Relaxed structures: CaMgRuH6

In CaMgRuH6, one Ru atom in 4 was replaced by Mn, Fe or Re. All runs used one cell of 36 atoms, in which the atoms and the lattice relaxed.

CaMgRuH6 (F-43m), relaxed in HSE06 (VASP):
{"group": "F-43m", "cell": {"a": 6.892}, "sites": [["Ca", "4a", 0, 0, 0], ["H", "24g", 0.005, 0.25, 0.75], ["Mg", "4b", 0, 0, 0.5], ["Ru", "4d", 0.25, 0.25, 0.75]]}

CaMgRuH6 (F-43m), relaxed in LDA (VASP):
{"group": "F-43m", "cell": {"a": 6.785}, "sites": [["Ca", "4a", 0, 0, 0], ["H", "24g", 0.0013, 0.25, 0.75], ["Mg", "4b", 0, 0, 0.5], ["Ru", "4d", 0.25, 0.25, 0.75]]}

CaMgRuH6 (F-43m), relaxed in B3PW91 (VASP):
{"group": "F-43m", "cell": {"a": 6.91}, "sites": [["Ca", "4a", 0, 0, 0], ["H", "24g", 0.0054, 0.25, 0.75], ["Mg", "4b", 0, 0, 0.5], ["Ru", "4d", 0.25, 0.25, 0.75]]}

Fe substituting for Ru in CaMgRuH6 (F-43m), 1 in 4, relaxed in HSE06 (VASP):
{"group": "P-43m", "cell": {"a": 6.841}, "sites": [["Ca", "4e", 0.2553, 0.2553, 0.7447], ["Fe", "1b", 0.5, 0.5, 0.5], ["H", "6f", 0, 0, 0.2535], ["H", "6g", 0.2675, 0.5, 0.5], ["H", "12h", 0, 0.2467, 0.5], ["Mg", "4e", 0.2481, 0.2481, 0.2481], ["Ru", "3d", 0, 0, 0.5]]}

Fe substituting for Ru in CaMgRuH6 (F-43m), 1 in 4, relaxed in PBEsol (GPAW):
{"group": "P-43m", "cell": {"a": 6.803}, "sites": [["Ca", "4e", 0.254, 0.254, 0.746], ["Fe", "1b", 0.5, 0.5, 0.5], ["H", "6f", 0, 0, 0.2518], ["H", "6g", 0.2675, 0.5, 0.5], ["H", "12h", 0, 0.2484, 0.5], ["Mg", "4e", 0.2496, 0.2496, 0.2496], ["Ru", "3d", 0, 0, 0.5]]}

Fe substituting for Ru in CaMgRuH6 (F-43m), 1 in 4, relaxed in r2SCAN (VASP):
{"group": "P-43m", "cell": {"a": 6.853}, "sites": [["Ca", "4e", 0.2549, 0.2549, 0.7451], ["Fe", "1b", 0.5, 0.5, 0.5], ["H", "6f", 0, 0, 0.2539], ["H", "6g", 0.2697, 0.5, 0.5], ["H", "12h", 0, 0.2463, 0.5], ["Mg", "4e", 0.2485, 0.2485, 0.2485], ["Ru", "3d", 0, 0, 0.5]]}

Fe substituting for Ru in CaMgRuH6 (F-43m), 1 in 4, relaxed in LDA (VASP):
{"group": "P-43m", "cell": {"a": 6.735}, "sites": [["Ca", "4e", 0.2542, 0.2542, 0.7458], ["Fe", "1b", 0.5, 0.5, 0.5], ["H", "6f", 0, 0, 0.2497], ["H", "6g", 0.2672, 0.5, 0.5], ["H", "12h", 0, 0.2505, 0.5], ["Mg", "4e", 0.2497, 0.2497, 0.2497], ["Ru", "3d", 0, 0, 0.5]]}

Fe substituting for Ru in CaMgRuH6 (F-43m), 1 in 4, relaxed in B3PW91 (VASP):
{"group": "P-43m", "cell": {"a": 6.858}, "sites": [["Ca", "4e", 0.2554, 0.2554, 0.7446], ["Fe", "1b", 0.5, 0.5, 0.5], ["H", "6f", 0, 0, 0.2538], ["H", "6g", 0.2684, 0.5, 0.5], ["H", "12h", 0, 0.2463, 0.5], ["Mg", "4e", 0.248, 0.248, 0.248], ["Ru", "3d", 0, 0, 0.5]]}
